Relaxed structures: F-43m ZnTe(110) on Fm-3m ZrO2(110)

3 cells of ZnTe(110) on 4 of ZrO2(110), with [1-1-2] along [1-10]; the film is strained by −3.6% and −3.6% in the plane and +2.9% along its normal. The learned potential PET-MAD placed the film on the substrate, for up to three pairs of terminations. DFT then relaxed up to 6 Å on each side of the interface, with the rest of the substrate held and the rest of the film rigid, and the same atoms of each slab alone.

The interface (88 O, 27 Te, 27 Zn and 44 Zr atoms), relaxed in r2SCAN+rVV10:
186
Lattice="7.1852 0 0 0 10.1614 0 0 0 53.76" pbc="T T F"
O 1.797 1.227 7.397
O 5.389 1.227 7.397
O 1.796 3.863 7.396
O 5.388 3.863 7.396
O 1.797 6.308 7.397
O 5.389 6.308 7.397
O 1.796 8.944 7.396
O 5.388 8.944 7.396
Zr 0.001 5.079 7.66
Zr 3.593 5.079 7.66
Zr 0.001 10.16 7.66
Zr 3.593 10.16 7.66
Zr 1.798 2.539 9.051
Zr 5.391 2.539 9.051
Zr 1.798 7.62 9.051
Zr 5.391 7.62 9.051
O 0.001 1.272 9.233
O 3.593 1.272 9.233
O 0.002 3.796 9.232
O 3.594 3.796 9.232
O 0.001 6.353 9.233
O 3.593 6.353 9.233
O 0.002 8.877 9.232
O 3.594 8.877 9.232
O 1.797 1.271 11.027
O 5.39 1.271 11.027
O 1.797 3.819 11.027
O 5.389 3.819 11.027
O 1.797 6.352 11.027
O 5.39 6.352 11.027
O 1.797 8.9 11.027
O 5.389 8.9 11.027
Zr 0 0 11.1
Zr 3.592 0 11.1
Zr 0 5.081 11.1
Zr 3.592 5.081 11.1
O 0 1.27 12.816
O 3.593 1.27 12.816
Zr 1.796 2.54 12.816
Zr 5.389 2.54 12.816
O 0 3.811 12.816
O 3.593 3.811 12.816
O 0 6.351 12.816
O 3.593 6.351 12.816
Zr 1.796 7.621 12.816
Zr 5.389 7.621 12.816
O 0 8.891 12.816
O 3.593 8.891 12.816
Zr 0 0 14.612
Zr 3.593 0 14.612
O 1.796 1.27 14.612
O 5.389 1.27 14.612
O 1.796 3.811 14.612
O 5.389 3.811 14.612
Zr 0 5.081 14.612
Zr 3.593 5.081 14.612
O 1.796 6.351 14.612
O 5.389 6.351 14.612
O 1.796 8.891 14.612
O 5.389 8.891 14.612
O 0 1.27 16.408
O 3.593 1.27 16.408
Zr 1.796 2.54 16.408
Zr 5.389 2.54 16.408
O 0 3.811 16.408
O 3.593 3.811 16.408
O 0 6.351 16.408
O 3.593 6.351 16.408
Zr 1.796 7.621 16.408
Zr 5.389 7.621 16.408
O 0 8.891 16.408
O 3.593 8.891 16.408
Zr 0 0 18.204
Zr 3.593 0 18.204
O 1.796 1.27 18.204
O 5.389 1.27 18.204
O 1.796 3.811 18.204
O 5.389 3.811 18.204
Zr 0 5.081 18.204
Zr 3.593 5.081 18.204
O 1.796 6.351 18.204
O 5.389 6.351 18.204
O 1.796 8.891 18.204
O 5.389 8.891 18.204
O 0 1.27 20.001
O 3.593 1.27 20.001
Zr 1.796 2.54 20.001
Zr 5.389 2.54 20.001
O 0 3.811 20.001
O 3.593 3.811 20.001
O 0 6.351 20.001
O 3.593 6.351 20.001
Zr 1.796 7.621 20.001
Zr 5.389 7.621 20.001
O 0 8.891 20.001
O 3.593 8.891 20.001
Zr 0.038 0.042 21.729
Zr 3.552 0.045 21.733
O 1.798 4.035 21.651
O 5.396 6.489 21.731
O 1.806 9.098 21.673
O 1.796 1.447 21.843
O 5.392 1.427 21.799
Zr 3.598 5.046 21.817
Zr 0.005 5.07 21.783
O 5.367 9.035 21.839
O 5.404 3.959 21.855
O 1.774 6.516 21.936
O 3.508 3.569 23.543
Zr 5.366 7.669 23.482
O 0.071 8.73 23.481
O 3.632 1.073 23.618
O 7.161 1.088 23.606
O 0.146 3.606 23.574
O 3.497 8.737 23.584
Zr 5.37 2.455 23.75
O 3.841 6.191 23.747
Zr 1.836 2.341 23.84
O 6.896 6.178 23.782
Zr 1.792 7.505 23.803
O 5.437 3.988 25.229
O 1.764 6.117 25.226
Zr 7.171 9.954 25.163
Zr 0.151 4.814 25.273
O 5.433 8.708 25.323
Zr 3.595 9.984 25.265
O 1.811 1.049 25.403
O 5.372 1.107 25.409
Zr 3.509 4.914 25.394
O 1.7 8.773 25.461
O 1.797 3.654 25.588
O 4.146 5.809 26.93
Te 0.706 6.071 28.233
Te 5.603 2.603 28.271
Te 3.362 9.308 28.302
Zn 3.302 6.669 28.355
Zn 0.642 3.626 28.967
Zn 5.53 0.217 29.087
Zn 4.678 3.372 30.594
Te 4.414 5.941 30.646
Zn 6.888 6.633 30.589
Zn 2.268 10.111 30.56
Te 2.189 2.536 30.684
Te 7.026 9.235 30.769
Te 0.906 5.912 32.837
Te 3.348 9.313 32.841
Te 5.735 2.537 32.855
Zn 1.015 3.327 32.893
Zn 3.372 6.718 32.892
Zn 5.804 10.118 32.91
Te 2.149 2.521 35.086
Zn 4.603 3.326 35.086
Te 4.544 5.908 35.086
Zn 6.998 6.713 35.086
Te 6.939 9.295 35.086
Zn 2.208 10.1 35.086
Te 5.742 2.521 37.3
Zn 1.01 3.326 37.3
Te 0.952 5.908 37.3
Zn 3.405 6.713 37.3
Te 3.347 9.295 37.3
Zn 5.801 10.1 37.3
Te 2.149 2.521 39.514
Zn 4.603 3.326 39.514
Te 4.544 5.908 39.514
Zn 6.998 6.713 39.514
Te 6.939 9.295 39.514
Zn 2.208 10.1 39.514
Zn 0.993 3.338 41.686
Zn 3.388 6.726 41.686
Zn 5.783 10.113 41.686
Te 5.718 2.538 41.757
Te 0.927 5.925 41.757
Te 3.322 9.312 41.757
Te 2.152 2.524 43.882
Te 4.547 5.911 43.882
Te 6.942 9.298 43.882
Zn 4.626 3.314 44.049
Zn 7.021 6.701 44.049
Zn 2.231 10.088 44.049
Zn 5.397 0.233 45.606
Zn 0.607 3.62 45.606
Zn 3.002 7.007 45.606
Te 5.581 2.644 46.395
Te 0.791 6.031 46.395
Te 3.186 9.418 46.395

The strained slab of F-43m ZnTe(110) alone (27 Te and 27 Zn atoms), relaxed in r2SCAN+rVV10:
54
Lattice="7.1852 0 0 0 10.1614 0 0 0 32" pbc="T T F"
Te 5.606 2.643 6.906
Te 0.816 6.031 6.907
Te 3.21 9.418 6.906
Zn 5.422 0.232 7.693
Zn 0.632 3.619 7.693
Zn 3.027 7.006 7.694
Zn 4.65 3.314 9.252
Zn 7.044 6.702 9.252
Zn 2.255 10.089 9.252
Te 2.175 2.525 9.418
Te 4.569 5.91 9.419
Te 6.965 9.299 9.419
Te 5.74 2.539 11.545
Te 0.951 5.926 11.545
Te 3.345 9.313 11.545
Zn 1.016 3.339 11.613
Zn 3.412 6.726 11.612
Zn 5.806 10.114 11.613
Te 2.171 2.522 13.786
Zn 4.625 3.328 13.785
Te 4.566 5.909 13.786
Zn 7.02 6.715 13.785
Te 6.961 9.296 13.786
Zn 2.23 10.102 13.785
Te 5.763 2.522 16
Zn 1.032 3.328 15.999
Te 0.973 5.909 16
Zn 3.427 6.715 15.999
Te 3.368 9.296 16
Zn 5.822 10.102 15.999
Te 2.171 2.522 18.214
Zn 4.625 3.328 18.213
Te 4.566 5.909 18.214
Zn 7.02 6.715 18.213
Te 6.961 9.296 18.214
Zn 2.23 10.102 18.213
Zn 1.015 3.34 20.386
Zn 3.41 6.727 20.386
Zn 5.805 10.114 20.386
Te 5.739 2.54 20.457
Te 0.949 5.927 20.457
Te 3.344 9.314 20.457
Te 2.173 2.526 22.582
Te 4.569 5.913 22.582
Te 6.964 9.3 22.582
Zn 4.648 3.316 22.748
Zn 7.043 6.703 22.748
Zn 2.253 10.09 22.748
Zn 5.419 0.234 24.306
Zn 0.629 3.621 24.306
Zn 3.024 7.008 24.306
Te 5.603 2.645 25.094
Te 0.812 6.032 25.094
Te 3.208 9.42 25.094
